Relaxed point defects in Sc2Si2O7 (Fd-3m)

Each is one defect in a periodic cell, named by the atoms that it adds and removes. Nearby atoms may have rearranged, and its site needn't be the most stable one. Unless it was free, the lattice is the bulk crystal's, which may come from another functional.

One interstitial As atom (AsO56Sc16Si16, charge -3), loosely relaxed in r2SCAN:
89
Lattice="0 9.2863 0 -9.2863 0 0 0 0 9.2863" pbc="T T T"
Si -2.274 2.323 0.03
Sc -2.262 6.91 0
Sc -4.641 4.65 0.2
O -5.826 8.195 0.607
O -1.058 3.449 0.686
O -7.881 4.087 0.715
O -5.32 1.18 1.115
O -8.18 1.265 1.075
O -0.623 5.797 1.131
O -8.148 7.733 1.074
O -3.487 8.633 1.123
O -1.668 1.123 1.158
O -3.435 3.003 1.177
O -6.22 5.859 1.178
O -3.408 5.861 1.263
O -5.783 3.465 1.598
O -1.182 8.106 1.611
Si -7.136 4.614 2.11
Sc -4.708 7.186 2.145
Sc -6.963 0.212 2.309
Si -4.638 2.32 2.316
Si -9.244 7.027 2.273
Si -2.357 9.239 2.32
Sc -0.221 2.142 2.377
Sc -2.158 4.702 2.368
O -8.451 3.666 2.846
O -7.998 5.998 2.818
O -3.496 1.119 2.999
O -3.015 8.025 3.449
O -8.623 8.179 3.441
O -5.916 8.304 3.377
O -1.224 0.605 3.495
O -5.781 1.602 3.464
O -3.92 3.469 3.459
O -1.015 6.29 3.47
O -1.33 3.38 3.583
O -5.179 6.149 3.686
O -8.176 1.175 3.892
O -3.046 5.562 4.086
As -6.492 4.172 4.172
Sc -6.962 6.866 4.479
Sc -9.17 4.489 4.612
Si -4.439 4.824 4.62
Si -2.223 6.913 4.646
Si -0.027 9.249 4.632
Sc -2.525 2.331 4.654
Sc -4.692 9.115 4.702
Si -6.943 2.116 4.815
O -1.192 8.111 5.3
O -6.408 0.723 5.558
O -8.335 2.821 5.661
O -0.773 1.076 5.818
O -8.165 5.843 5.834
O -3.457 7.588 5.798
O -8.226 8.528 5.827
O -3.586 1.087 5.856
O -3.504 3.899 5.856
O -1.567 5.832 5.902
O -5.14 5.67 6.01
O -6.012 2.854 6.145
O -1.226 3.442 6.296
O -5.796 7.977 6.29
Si -0.07 2.277 6.912
Sc -6.807 4.637 6.854
Sc -9.27 6.94 6.942
Si -6.971 9.185 6.908
Sc -2.323 9.224 6.905
Si -2.287 4.639 6.99
Si -4.599 6.923 7.03
Sc -4.471 2.385 7.183
O -8.124 1.135 7.577
O -3.397 5.827 7.735
O -5.776 0.693 8.023
O -8.616 3.474 7.97
O -1.146 1.613 8.139
O -3.937 8.149 8.106
O -1.165 8.127 8.124
O -7.628 8.157 8.109
O -2.933 3.504 8.19
O -1.147 5.303 8.152
O -5.764 6.304 8.185
O -5.705 3.595 8.298
O -8.153 5.904 8.524
O -3.45 1.167 8.63
Sc -7.037 2.37 9.094
Si -4.645 0.037 9.236
Si -9.235 4.648 9.183
Si -6.96 6.993 9.248
Sc -9.232 9.285 9.222

One interstitial As atom (AsO56Sc16Si16, charge -1), loosely relaxed in r2SCAN:
89
Lattice="0 9.2863 0 -9.2863 0 0 0 0 9.2863" pbc="T T T"
Si -2.337 2.316 0.034
Sc -7.094 2.457 0.046
Si -0.037 4.654 0.015
Si -4.649 9.283 0.004
Sc -2.283 7.068 0.177
O -7.428 0.642 0.545
O -1.207 3.522 0.722
O -5.755 8.063 0.654
O -6.25 5.806 1.15
O -8.148 7.553 1.109
O -5.204 1.168 1.151
O -3.528 3.068 1.157
O -8.121 4.063 1.204
O -3.504 5.813 1.166
O -0.714 5.803 1.187
O -3.519 8.571 1.204
As -9.228 0.924 1.283
O -1.921 1.223 1.313
O -5.842 3.492 1.634
O -1.311 8.028 1.781
Sc -7.045 0.054 2.348
Si -4.681 2.318 2.309
Sc -2.413 4.602 2.323
Si -6.897 4.727 2.345
Sc -4.714 6.995 2.259
Si -0.002 6.983 2.316
Si -2.415 9.264 2.41
Sc -9.078 2.798 2.578
O -8.093 5.857 3.021
O -3.571 1.139 3.106
O -5.887 1.676 3.422
O -3.988 3.478 3.473
O -5.742 5.381 3.471
O -5.827 8.145 3.464
O -3.073 8.109 3.549
O -8.61 8.158 3.487
O -1.277 0.649 3.601
O -7.542 3.616 3.558
O -1.258 3.574 3.603
O -1.112 6.283 3.552
O -8.173 1.278 4.031
O -3.426 5.768 3.99
Sc -2.349 2.244 4.63
Sc -7.028 7.038 4.611
Sc -4.618 9.237 4.641
Si -0.015 0.028 4.665
Si -6.936 2.357 4.663
Si -4.608 4.646 4.65
Si -2.305 6.963 4.659
Sc -0.095 4.737 4.754
O -5.777 3.493 5.341
O -1.129 8.104 5.364
O -6.193 1.168 5.736
O -8.062 8.651 5.748
O -3.483 1.123 5.832
O -0.688 1.169 5.836
O -8.116 3.091 5.805
O -3.464 3.927 5.806
O -8.102 5.832 5.813
O -5.298 5.783 5.811
O -1.633 5.791 5.845
O -3.439 7.615 5.844
O -5.732 8.106 6.207
O -1.149 3.506 6.305
Si -6.833 0 6.856
Si -9.277 2.368 6.941
Sc -6.869 4.668 6.908
Sc -4.645 2.263 7.011
Si -2.35 4.607 6.989
Sc -0.084 6.785 7.013
Si -4.607 6.931 6.976
Sc -2.371 9.251 7.017
O -7.984 1.26 7.447
O -3.496 5.747 7.648
O -5.687 0.634 8.013
O -7.494 8.019 7.963
O -1.163 1.628 8.104
O -3.007 3.45 8.136
O -5.809 3.471 8.122
O -1.173 5.301 8.134
O -5.784 6.236 8.116
O -1.191 8.034 8.099
O -3.928 8.091 8.148
O -8.635 3.477 8.165
O -3.452 1.136 8.595
O -8.136 5.788 8.587
Sc -8.97 9.238 8.579
Sc -4.61 4.638 9.248
Si -6.952 6.948 9.277

One interstitial As atom (AsO56Sc16Si16, charge +1), loosely relaxed in r2SCAN:
89
Lattice="0 9.2863 0 -9.2863 0 0 0 0 9.2863" pbc="T T T"
Sc -6.933 2.254 0.029
Si -6.952 6.967 0.018
Sc -2.318 7.043 0.012
Si -4.649 9.27 0.028
O -1.26 3.582 0.487
O -5.764 8.078 0.702
O -1.704 1.153 1.012
O -8.115 4.007 1.006
O -7.786 0.814 1.087
O -3.468 3.027 1.106
O -6.281 5.76 1.144
O -3.493 5.816 1.095
O -0.711 5.791 1.097
O -3.447 8.603 1.144
O -5.224 1.156 1.155
As -0.032 2.389 1.231
O -8.073 7.524 1.224
O -5.802 3.457 1.594
O -1.128 8.115 1.585
Sc -2.34 4.621 2.193
Si -2.254 0 2.285
Si -4.608 2.314 2.267
Si -6.976 4.591 2.306
Sc -4.655 6.926 2.286
Si -0.004 6.904 2.274
Sc -7.029 9.051 2.407
O -3.35 1.227 2.989
O -8.236 5.637 2.98
O -1.007 0.539 3.399
O -7.504 3.322 3.404
O -4.003 3.543 3.424
O -1.233 6.328 3.422
O -5.635 1.606 3.528
O -5.87 5.322 3.48
O -8.575 7.955 3.542
O -5.72 8.044 3.547
O -2.993 8.179 3.464
O -1.298 3.629 3.561
Sc -9.203 2.239 3.75
O -3.551 5.865 3.908
O -7.846 0.868 4.068
Sc -4.528 0.016 4.532
Si -6.761 2.27 4.647
Si -4.686 4.703 4.604
Sc -0.213 4.957 4.637
Si -2.39 7.001 4.607
Sc -2.6 2.559 4.67
Si -9.265 9.095 4.667
Sc -6.882 6.948 4.75
O -5.789 3.501 5.336
O -1.196 8.112 5.341
O -0.635 1.219 5.624
O -8.168 2.966 5.635
O -3.524 4.043 5.748
O -1.725 5.841 5.743
O -3.491 1.193 5.796
O -8.157 5.818 5.819
O -5.354 5.827 5.789
O -3.524 7.682 5.777
O -6.225 1.181 5.877
O -8.157 8.546 5.884
O -1.213 3.527 6.217
O -5.841 8.117 6.309
Si -0.035 2.361 6.874
Sc -7.001 4.593 6.907
Si -2.369 4.694 6.926
Sc -2.379 9.253 6.927
Si -6.967 0.003 6.991
Sc -4.708 2.23 7.025
Si -4.665 6.982 6.967
Sc -9.21 7.028 7.057
O -8.15 1.206 7.585
O -3.513 5.827 7.613
O -1.245 1.666 7.965
O -3.077 3.502 8.041
O -8.647 3.583 7.955
O -1.184 5.407 8.04
O -5.843 3.474 8.101
O -5.817 6.279 8.122
O -3.963 8.139 8.114
O -1.166 8.184 8.106
O -5.829 0.67 8.159
O -7.654 8.163 8.175
O -3.534 1.158 8.533
O -8.132 5.863 8.553
Si -2.434 2.328 9.137
Si -0.01 4.752 9.13
Sc -9.266 0.169 9.175
Sc -4.708 4.693 9.235

One interstitial As atom (AsO56Sc16Si16, charge +3), loosely relaxed in r2SCAN:
89
Lattice="0 9.2863 0 -9.2863 0 0 0 0 9.2863" pbc="T T T"
Si -0.012 4.632 0.018
O -1.235 3.412 0.625
O -5.827 8.101 0.647
O -3.583 2.834 1.045
O -5.426 1.125 1.113
O -1.811 1.066 1.051
O -6.276 5.804 1.139
O -8.124 7.655 1.14
O -3.517 8.505 1.113
O -8.2 1.187 1.173
O -8.165 3.985 1.223
O -3.456 5.73 1.173
O -0.661 5.771 1.221
O -5.874 3.486 1.588
O -1.155 8.062 1.589
Si -4.92 2.294 2.28
As -2.376 2.279 2.253
Si -6.944 4.697 2.325
Sc -4.698 6.92 2.264
Si -9.232 6.989 2.324
Si -2.348 9.016 2.281
Sc -7.01 9.231 2.264
Sc -9.005 2.494 2.487
Sc -2.146 4.929 2.488
O -3.578 1.067 2.816
O -8.07 5.861 3.037
O -1.232 0.647 3.398
O -4.002 3.411 3.392
O -5.741 5.336 3.447
O -5.791 8.139 3.44
O -8.593 8.191 3.447
O -5.869 1.6 3.475
O -7.557 3.546 3.532
O -1.097 6.375 3.531
O -3.042 8.064 3.476
O -0.974 3.67 3.659
O -8.16 1.237 3.972
O -3.408 5.771 3.97
Si -0.011 0.034 4.619
Si -4.61 4.632 4.617
Sc -6.925 7.007 4.65
Si -6.942 2.339 4.683
Sc -9.161 4.763 4.747
Si -2.303 6.989 4.683
Sc -4.674 9.253 4.678
Sc -2.142 2.494 4.914
O -5.738 3.46 5.321
O -1.182 8.192 5.323
O -3.455 1.186 5.716
O -3.402 3.987 5.748
O -6.276 1.153 5.791
O -0.653 1.239 5.753
O -8.067 3.055 5.847
O -5.295 5.793 5.779
O -1.589 5.861 5.845
O -3.49 7.652 5.791
O -8.135 8.634 5.779
O -8.026 5.903 5.889
O -5.81 8.118 6.248
O -1.095 3.546 6.359
Sc -4.7 2.273 6.907
Si -4.654 6.949 6.936
Sc -2.372 9.227 6.909
Si -6.979 9.275 6.936
Si -9.23 2.339 6.972
Sc -6.919 4.667 6.991
Si -2.304 4.698 6.969
Sc -9.263 7.007 6.993
O -8.123 1.154 7.639
O -3.49 5.804 7.638
O -1.153 1.601 8.045
O -3.042 3.487 8.041
O -5.825 0.66 8.087
O -5.791 3.453 8.124
O -5.81 6.262 8.105
O -7.666 8.119 8.105
O -3.982 8.102 8.087
O -1.189 8.138 8.125
O -8.593 3.461 8.176
O -1.182 5.336 8.174
O -3.515 1.125 8.49
O -8.136 5.794 8.62
Si -2.347 2.296 8.993
Sc -7.012 2.286 9.222
Sc -4.673 4.691 9.235
Sc -2.357 6.918 9.222
Si -4.684 9.244 9.232
Sc -9.238 9.257 9.235
Si -6.98 6.949 9.261

One interstitial As atom (AsO56Sc16Si16, charge +5), loosely relaxed in r2SCAN:
89
Lattice="0 9.2863 0 -9.2863 0 0 0 0 9.2863" pbc="T T T"
Si -6.902 6.918 0.008
Si -4.598 9.219 0.007
As -0.161 2.483 0.296
O -1.397 3.722 0.461
O -5.731 8.05 0.719
O -8.268 1.306 1.072
O -3.651 3.05 1.108
O -6.331 5.702 1.136
O -3.502 5.82 1.137
O -0.731 5.972 1.111
O -3.379 8.655 1.13
O -5.323 1.088 1.188
O -1.525 1.536 1.204
O -8.498 3.854 1.209
O -8.057 7.644 1.191
O -5.96 3.385 1.644
O -1.07 8.275 1.645
Si -4.683 2.311 2.343
Sc -4.65 6.929 2.348
Si -9.279 7.001 2.347
Sc -6.905 9.23 2.34
Si -6.957 4.618 2.387
Sc -2.389 4.715 2.386
Si -2.309 9.264 2.392
Sc -9.162 2.19 2.852
O -3.426 1.202 2.956
O -8.168 5.747 2.962
O -3.987 3.496 3.442
O -1.18 6.303 3.444
O -1.133 0.665 3.54
O -5.784 1.597 3.511
O -7.636 3.445 3.539
O -1.188 3.505 3.468
O -5.81 5.321 3.478
O -8.57 8.102 3.515
O -5.808 8.12 3.478
O -3.012 8.125 3.48
O -3.494 5.809 3.929
O -8.054 1.084 4.077
Sc -2.414 2.364 4.604
Si -4.642 4.651 4.614
Sc -0.05 4.722 4.619
Si -2.336 6.96 4.613
Si -6.893 2.302 4.711
Sc -6.964 6.984 4.673
Si -9.274 9.211 4.712
Sc -4.667 9.268 4.677
O -5.767 3.479 5.326
O -1.164 8.086 5.329
O -3.461 3.958 5.736
O -1.643 5.78 5.736
O -6.236 1.149 5.846
O -3.469 1.146 5.784
O -0.683 1.104 5.846
O -8.072 3.002 5.846
O -8.117 5.786 5.79
O -5.319 5.791 5.792
O -3.475 7.635 5.792
O -8.12 8.554 5.848
O -1.141 3.464 6.281
O -5.789 8.106 6.272
Si -9.249 2.282 6.828
Sc -4.626 2.372 6.859
Si -2.327 4.647 6.903
Sc -6.844 4.692 6.877
Si -4.63 6.947 6.948
Sc -0.055 6.946 6.863
Sc -2.374 9.164 6.875
Si -6.937 9.254 6.972
O -3.477 5.793 7.62
O -8.103 1.136 7.657
O -3.087 3.468 8.02
O -1.147 5.409 8.02
O -5.812 3.466 8.091
O -5.783 6.258 8.115
O -3.939 8.101 8.114
O -1.148 8.136 8.094
O -5.771 0.615 8.156
O -1.066 1.718 8.24
O -8.68 3.387 8.243
O -7.585 8.092 8.158
O -3.476 1.128 8.59
O -8.094 5.797 8.595
Sc -6.651 2.139 9.243
Si -2.64 2.402 9.242
Sc -4.698 4.714 9.239
Si -0.083 4.963 9.244
Sc -9.106 8.974 9.248
Sc -2.396 7.03 9.253

One interstitial As atom (AsO56Sc16Si16, charge -2, atomic moments summing to 0.7 μB), loosely relaxed in r2SCAN:
89
Lattice="0 9.2863 0 -9.2863 0 0 0 0 9.2863" pbc="T T T"
Si -2.338 2.316 0.033
Si -0.033 4.642 0.022
Si -4.662 9.282 0.01
Sc -7.113 2.411 0.147
Sc -2.3 7.056 0.167
O -7.426 0.519 0.46
O -5.74 8.045 0.641
O -1.214 3.52 0.717
O -8.166 7.52 1.091
As -9.196 0.9 1.222
O -5.235 1.182 1.166
O -3.527 3.066 1.162
O -8.132 4.079 1.22
O -6.257 5.809 1.155
O -3.512 5.816 1.177
O -0.727 5.802 1.181
O -3.527 8.587 1.207
O -1.924 1.23 1.307
O -5.819 3.521 1.668
O -1.322 8.029 1.776
Sc -7.033 0.162 2.345
Si -4.667 2.341 2.322
Sc -2.388 4.623 2.335
Sc -4.719 7.01 2.267
Si -0.006 6.995 2.301
Si -6.906 4.731 2.354
Si -2.405 9.275 2.409
Sc -9.075 2.731 2.564
O -8.101 5.865 3.026
O -3.558 1.158 3.097
O -5.839 1.7 3.472
O -3.979 3.498 3.484
O -5.752 5.398 3.486
O -1.121 6.29 3.537
O -8.615 8.17 3.471
O -5.835 8.175 3.45
O -1.274 0.653 3.602
O -7.535 3.629 3.578
O -1.252 3.576 3.604
O -3.078 8.122 3.552
O -8.161 1.279 4.04
O -3.432 5.782 3.997
Sc -4.65 0.019 4.606
Sc -7.024 7.056 4.6
Si -0.012 0.028 4.654
Sc -2.316 2.27 4.669
Si -6.935 2.373 4.678
Si -4.607 4.657 4.66
Sc -0.032 4.733 4.693
Si -2.306 6.965 4.66
O -5.775 3.503 5.36
O -1.125 8.102 5.355
O -6.196 1.174 5.745
O -8.057 8.653 5.733
O -3.486 1.135 5.834
O -0.682 1.165 5.833
O -8.116 3.091 5.814
O -3.463 3.937 5.81
O -8.075 5.838 5.811
O -5.289 5.783 5.824
O -1.629 5.784 5.837
O -3.425 7.611 5.856
O -5.724 8.109 6.196
O -1.156 3.489 6.306
Sc -6.881 4.659 6.94
Si -6.829 9.279 6.851
Sc -4.651 2.266 7.036
Si -9.277 2.368 6.951
Si -2.347 4.606 6.986
Sc -0.093 6.75 6.993
Si -4.602 6.928 6.975
Sc -2.391 9.233 7.003
O -7.988 1.249 7.421
O -3.487 5.75 7.657
O -7.492 7.988 7.933
O -5.675 0.617 8.002
O -1.177 1.619 8.097
O -3.015 3.448 8.135
O -1.168 5.284 8.133
O -5.781 6.231 8.121
O -1.214 8.005 8.078
O -3.929 8.092 8.149
O -8.64 3.462 8.177
O -5.826 3.454 8.152
Sc -8.986 9.211 8.52
O -3.468 1.139 8.611
O -8.133 5.769 8.579
Sc -4.642 4.627 9.279
Si -6.96 6.947 9.277

One interstitial As atom (AsO56Sc16Si16, atomic moments summing to 0.9 μB), loosely relaxed in r2SCAN:
89
Lattice="0 9.2863 0 -9.2863 0 0 0 0 9.2863" pbc="T T T"
Sc -6.979 2.267 0.004
Si -6.948 6.964 0.008
Sc -2.304 7.055 0.015
Si -4.641 9.272 0.013
O -1.253 3.581 0.527
O -5.751 8.073 0.69
O -8.145 4.024 1.047
O -7.746 0.788 1.053
O -5.23 1.16 1.127
O -1.717 1.182 1.057
O -3.508 3.046 1.077
O -6.281 5.761 1.143
O -0.721 5.841 1.066
O -3.527 5.855 1.058
O -3.44 8.609 1.139
O -8.073 7.549 1.2
As -0.039 2.393 1.341
O -5.855 3.444 1.593
O -1.118 8.168 1.593
Si -4.651 2.319 2.238
Sc -2.405 4.681 2.241
Si -2.277 0.018 2.308
Si -6.992 4.602 2.316
Sc -4.697 6.938 2.263
Si -0.003 6.946 2.252
Sc -7.026 9.113 2.442
O -8.223 5.697 2.95
O -3.412 1.222 2.961
O -4.056 3.556 3.38
O -1.245 6.375 3.383
O -1.087 0.577 3.48
O -5.686 1.6 3.494
O -7.542 3.392 3.475
O -1.361 3.698 3.509
O -5.872 5.332 3.478
O -8.587 7.997 3.52
O -5.734 8.048 3.545
O -3.007 8.186 3.473
O -3.547 5.857 3.892
Sc -0.014 2.33 3.972
O -7.894 0.911 4.063
Sc -2.621 2.498 4.536
Sc -0.172 4.969 4.529
Sc -4.565 -0.001 4.578
Si -6.781 2.265 4.642
Si -4.682 4.69 4.599
Si -2.38 6.997 4.599
Si -9.261 9.108 4.674
Sc -6.872 6.949 4.764
O -5.773 3.48 5.328
O -1.174 8.086 5.344
O -0.585 1.134 5.732
O -8.094 2.916 5.734
O -3.507 4.012 5.725
O -1.707 5.819 5.717
O -6.201 1.148 5.847
O -3.466 1.162 5.792
O -8.134 5.796 5.811
O -5.342 5.813 5.783
O -3.507 7.665 5.777
O -8.119 8.522 5.86
O -1.162 3.48 6.19
O -5.812 8.103 6.305
Si -0.017 2.329 6.92
Sc -7.018 4.544 6.894
Si -2.338 4.66 6.879
Sc -2.346 9.256 6.926
Sc -4.668 2.253 6.994
Sc -9.215 6.999 7.03
Si -4.641 6.959 6.966
Si -6.947 9.273 6.992
O -8.127 1.179 7.62
O -3.494 5.8 7.593
O -1.22 1.664 8.017
O -3.043 3.489 8.023
O -8.635 3.552 8.004
O -1.165 5.373 8.017
O -5.805 0.657 8.137
O -5.832 3.459 8.091
O -5.798 6.275 8.121
O -3.942 8.127 8.109
O -1.137 8.175 8.108
O -7.635 8.139 8.155
O -3.51 1.153 8.53
O -8.122 5.843 8.55
Sc -9.268 0.165 9.219
Si -2.426 2.336 9.159
Sc -4.694 4.687 9.203
Si -0.016 4.748 9.151

One interstitial As atom (AsO56Sc16Si16, charge +2, atomic moments summing to 0.7 μB), loosely relaxed in r2SCAN:
89
Lattice="0 9.2863 0 -9.2863 0 0 0 0 9.2863" pbc="T T T"
Sc -2.321 7.042 0.006
Si -4.625 9.255 0.011
Sc -6.79 2.225 0.058
O -1.256 3.576 0.513
O -5.776 8.089 0.694
O -1.675 1.174 1.046
O -8.144 3.952 1.026
O -3.489 3.03 1.094
O -6.304 5.759 1.137
O -3.519 5.837 1.083
O -0.715 5.817 1.065
O -3.445 8.618 1.141
O -7.959 1.018 1.153
O -5.26 1.147 1.151
O -8.094 7.593 1.172
As -0.065 2.43 1.421
O -5.832 3.44 1.606
O -1.13 8.144 1.586
Sc -2.388 4.668 2.225
Si -0.01 6.931 2.245
Si -2.266 0.013 2.3
Si -4.618 2.325 2.266
Si -6.991 4.595 2.308
Sc -4.7 6.923 2.283
Sc -7.025 9.096 2.356
O -8.243 5.668 2.927
O -3.375 1.238 2.973
O -4.019 3.562 3.403
O -1.245 6.347 3.39
O -1.04 0.58 3.452
O -5.646 1.619 3.516
O -7.557 3.369 3.463
O -1.308 3.637 3.518
O -5.878 5.333 3.471
O -8.576 7.976 3.504
O -5.759 8.079 3.517
O -2.999 8.193 3.471
O -3.554 5.866 3.891
O -7.855 0.885 4.043
Sc -9.233 2.264 3.966
Sc -4.557 0.002 4.556
Sc -2.644 2.556 4.609
Si -4.696 4.712 4.604
Sc -0.194 4.995 4.555
Si -2.392 7.002 4.598
Si -6.749 2.266 4.651
Si -9.252 9.073 4.661
Sc -6.867 6.978 4.769
O -5.78 3.499 5.332
O -1.176 8.082 5.333
O -0.598 1.15 5.701
O -8.119 2.916 5.708
O -3.523 4.029 5.735
O -1.712 5.819 5.713
O -3.471 1.187 5.781
O -8.147 5.794 5.791
O -5.349 5.833 5.78
O -3.508 7.678 5.776
O -6.205 1.166 5.867
O -8.126 8.524 5.86
O -1.191 3.475 6.182
O -5.815 8.121 6.306
Si -0.016 2.325 6.926
Sc -7.033 4.546 6.902
Si -2.344 4.668 6.894
Sc -2.351 9.25 6.908
Sc -4.671 2.254 7.002
Sc -9.22 6.986 7.027
Si -4.648 6.973 6.959
Si -6.954 9.283 6.988
O -8.134 1.172 7.631
O -3.501 5.807 7.598
O -1.206 1.648 8.025
O -3.047 3.489 8.028
O -8.656 3.551 7.987
O -1.171 5.378 8.014
O -5.832 3.467 8.094
O -5.799 6.282 8.118
O -3.946 8.127 8.111
O -1.154 8.16 8.093
O -5.811 0.662 8.16
O -7.644 8.143 8.154
O -3.518 1.156 8.541
O -8.123 5.835 8.549
Si -0.018 4.732 9.13
Sc -9.258 0.072 9.184
Si -2.421 2.327 9.154
Sc -4.679 4.717 9.167
Si -6.948 6.954 9.281

One interstitial As atom (AsO56Sc16Si16, charge +4, atomic moments summing to 0.9 μB), loosely relaxed in r2SCAN:
89
Lattice="0 9.2863 0 -9.2863 0 0 0 0 9.2863" pbc="T T T"
Si -9.285 4.645 0.024
O -5.824 8.104 0.65
O -1.25 3.397 0.692
O -5.41 1.127 1.115
O -1.798 1.092 1.077
O -3.557 2.845 1.072
O -6.277 5.807 1.137
O -8.122 7.654 1.138
O -3.514 8.521 1.116
O -8.177 1.172 1.158
O -8.156 3.988 1.222
O -3.471 5.752 1.158
O -0.656 5.778 1.22
O -5.864 3.488 1.594
O -1.153 8.071 1.595
Si -4.917 2.291 2.277
As -2.362 2.29 2.264
Si -6.938 4.701 2.324
Sc -4.711 6.93 2.262
Si -9.228 6.994 2.324
Si -2.351 9.017 2.278
Sc -6.999 9.218 2.261
Sc -8.95 2.467 2.46
Sc -2.174 4.984 2.46
O -3.551 1.093 2.83
O -8.069 5.861 3.037
O -1.244 0.709 3.384
O -3.935 3.399 3.379
O -5.727 5.321 3.441
O -8.608 8.203 3.442
O -5.858 1.608 3.477
O -7.572 3.55 3.536
O -1.093 6.36 3.536
O -5.797 8.132 3.45
O -3.035 8.073 3.478
O -1.067 3.577 3.562
O -8.151 1.235 3.975
O -3.408 5.78 3.974
Si -9.284 0.04 4.631
Si -4.604 4.646 4.63
Si -6.935 2.339 4.688
Sc -9.197 4.73 4.714
Sc -6.936 6.997 4.651
Si -2.304 6.995 4.688
Sc -4.69 9.238 4.701
Sc -2.171 2.468 4.966
O -5.725 3.456 5.306
O -1.186 8.204 5.307
O -3.47 1.172 5.74
O -6.275 1.152 5.794
O -0.651 1.237 5.761
O -8.067 3.054 5.847
O -3.405 3.991 5.758
O -5.306 5.795 5.78
O -8.069 5.86 5.844
O -1.589 5.862 5.846
O -3.491 7.654 5.795
O -8.133 8.624 5.78
O -1.093 3.549 6.343
O -5.811 8.118 6.252
Sc -4.713 2.274 6.918
Si -4.656 6.951 6.937
Sc -2.37 9.215 6.919
Si -6.977 9.274 6.937
Si -9.227 2.339 6.978
Sc -6.932 4.667 6.976
Si -2.305 4.701 6.976
Sc -9.263 6.995 6.978
O -8.121 1.152 7.638
O -3.491 5.807 7.638
O -5.824 0.663 8.091
O -1.153 1.607 8.054
O -5.799 3.465 8.116
O -3.036 3.488 8.051
O -5.811 6.267 8.103
O -7.662 8.118 8.103
O -3.979 8.104 8.091
O -1.178 8.13 8.117
O -8.61 3.455 8.19
O -1.188 5.32 8.188
O -3.514 1.127 8.506
O -8.135 5.795 8.608
Si -2.352 2.291 8.997
Sc -7.001 2.28 9.205
Sc -4.692 4.715 9.222
Sc -2.364 6.928 9.205
Sc -9.214 9.237 9.222
Si -4.68 9.248 9.236
Si -6.979 6.95 9.259
